Relaxed crystal structures

K4ZnP2 (R-3m), relaxed in PBE:
{"group": "R-3m", "cell": {"a": 5.674, "c": 26.302}, "sites": [["Zn", "3a", 0, 0, 0], ["P", "6c", 0, 0, 0.0845], ["K", "6c", 0, 0, 0.2084], ["K", "6c", 0, 0, 0.3858]]}

K3Ag3P2 (R-3m), relaxed in PBE:
{"group": "R-3m", "cell": {"a": 6.052, "c": 20.74}, "sites": [["Ag", "9e", 0.5, 0, 0], ["K", "6c", 0, 0, 0.0935], ["K", "3b", 0, 0, 0.5], ["P", "6c", 0, 0, 0.2495]]}
